Relaxed structures: Fm-3m Pt(111) on P-3m1 SrZn2As2(0001)

7 cells of Pt(111) on 3 of SrZn2As2(0001), with [2-31] along [1-100]; the film is strained by −1.1% and −1.1% in the plane and +1.7% along its normal. The learned potential PET-MAD placed the film on the substrate, for up to three pairs of terminations. DFT then relaxed up to 6 Å on each side of the interface, with the rest of the substrate held and the rest of the film rigid, and the same atoms of each slab alone.

The interface (As24Pt42Sr12Zn24), relaxed in r2SCAN+rVV10:
102
Lattice="0 7.2785 0 -6.3034 -3.6392 0 0 0 53.76" pbc="T T F"
Zn -4.203 -2.426 6.702
Zn -2.102 1.214 6.702
Zn -0.001 4.853 6.702
As -2.104 -1.214 7.05
As -4.205 2.425 7.05
As -0.003 2.425 7.05
Sr -4.202 0.004 9.156
Sr 0 0.004 9.156
Sr -2.101 3.643 9.156
As -4.202 -2.426 11.127
As -2.101 1.213 11.127
As 0 4.852 11.127
Zn -2.101 -1.213 11.847
Zn -4.202 2.426 11.847
Zn 0 2.426 11.847
Zn -4.202 -2.426 13.715
Zn -2.101 1.213 13.715
Zn 0 4.852 13.715
As -2.101 -1.213 14.435
As -4.202 2.426 14.435
As 0 2.426 14.435
Sr -4.202 0 16.404
Sr 0 0 16.404
Sr -2.101 3.639 16.404
As -4.202 -2.426 18.373
As -2.101 1.213 18.373
As 0 4.852 18.373
Zn -2.101 -1.213 19.094
Zn -4.202 2.426 19.094
Zn 0 2.426 19.094
Zn -4.202 -2.426 20.962
Zn -2.101 1.213 20.962
Zn 0 4.852 20.962
As -2.101 -1.213 21.682
As -4.202 2.426 21.682
As 0 2.426 21.682
Sr -4.202 0 23.651
Sr 0 0 23.651
Sr -2.101 3.639 23.651
As -4.202 -2.426 25.62
As -2.101 1.213 25.62
As 0 4.852 25.62
Zn -2.101 -1.213 26.34
Zn -4.202 2.426 26.34
Zn 0 2.426 26.34
Zn -4.202 -2.426 28.209
Zn -2.101 1.213 28.209
Zn 0 4.852 28.209
As -4.202 2.425 28.919
As 0 2.425 28.924
As -2.101 6.064 28.925
Sr -4.19 -0.007 30.899
Sr -2.106 3.648 30.899
Sr -0.008 7.265 30.9
As -6.298 1.202 32.894
As -2.1 1.212 32.901
As -4.207 4.844 32.903
Zn 0.001 2.421 33.229
Zn -4.203 2.417 33.291
Zn -2.096 6.056 33.516
Pt -5.461 1.346 35.309
Pt -2.656 1.853 35.312
Pt -4.499 4.03 35.311
Pt -3.614 -0.684 35.576
Pt -0.874 -0.197 35.585
Pt -1.821 4.465 35.584
Pt -0.002 2.409 35.678
Pt -4.198 2.408 37.608
Pt -5.976 -2.814 37.87
Pt -5.091 -0.161 37.87
Pt -2.392 0.339 37.861
Pt -1.53 2.919 37.872
Pt -3.309 5.008 37.866
Pt -0.587 5.517 37.865
Pt -4.778 -1.736 40.149
Pt -3.882 0.873 40.114
Pt -1.172 1.365 40.148
Pt -5.661 2.922 40.114
Pt -2.998 3.441 40.119
Pt -0.29 3.972 40.148
Pt -2.079 6.053 40.167
Pt -6.274 -1.225 42.422
Pt -3.573 -0.705 42.422
Pt -0.872 -0.185 42.422
Pt -5.374 1.374 42.422
Pt -2.673 1.894 42.422
Pt -4.473 3.974 42.422
Pt -1.772 4.494 42.422
Pt -5.975 -2.786 44.712
Pt -5.075 -0.186 44.712
Pt -2.373 0.334 44.712
Pt -4.174 2.413 44.712
Pt -1.473 2.933 44.712
Pt -3.274 5.013 44.712
Pt -0.572 5.533 44.712
Pt -4.779 -1.745 47.04
Pt -3.878 0.855 47.04
Pt -1.177 1.374 47.04
Pt -5.679 2.934 47.04
Pt -2.978 3.454 47.04
Pt -0.276 3.974 47.04
Pt -2.077 6.054 47.04

The strained slab of Fm-3m Pt(111) alone (Pt42), relaxed in r2SCAN+rVV10:
42
Lattice="0 7.2785 0 -6.3034 -3.6392 0 0 0 25.6" pbc="T T F"
Pt -3.633 -0.671 7.039
Pt -0.932 -0.152 7.039
Pt -5.435 1.409 7.041
Pt -2.732 1.929 7.042
Pt -0.032 2.449 7.041
Pt -4.534 4.009 7.039
Pt -1.833 4.529 7.04
Pt -6.01 -2.768 9.369
Pt -5.107 -0.168 9.369
Pt -2.408 0.351 9.369
Pt -4.207 2.431 9.369
Pt -1.506 2.951 9.369
Pt -3.308 5.03 9.368
Pt -0.608 5.551 9.369
Pt -4.787 -1.743 11.657
Pt -3.888 0.857 11.657
Pt -1.187 1.376 11.657
Pt -5.688 2.936 11.656
Pt -2.987 3.456 11.656
Pt -0.285 3.975 11.657
Pt -2.086 6.055 11.655
Pt -6.277 -1.231 13.943
Pt -3.576 -0.711 13.943
Pt -0.875 -0.191 13.943
Pt -5.377 1.369 13.943
Pt -2.675 1.888 13.943
Pt -4.476 3.968 13.943
Pt -1.775 4.488 13.943
Pt -5.978 -2.792 16.232
Pt -5.078 -0.192 16.232
Pt -2.376 0.328 16.232
Pt -4.177 2.407 16.232
Pt -1.476 2.927 16.232
Pt -3.277 5.007 16.232
Pt -0.575 5.527 16.232
Pt -4.782 -1.751 18.561
Pt -3.881 0.849 18.561
Pt -1.18 1.369 18.561
Pt -5.682 2.928 18.561
Pt -2.981 3.448 18.561
Pt -0.279 3.968 18.561
Pt -2.08 6.048 18.561
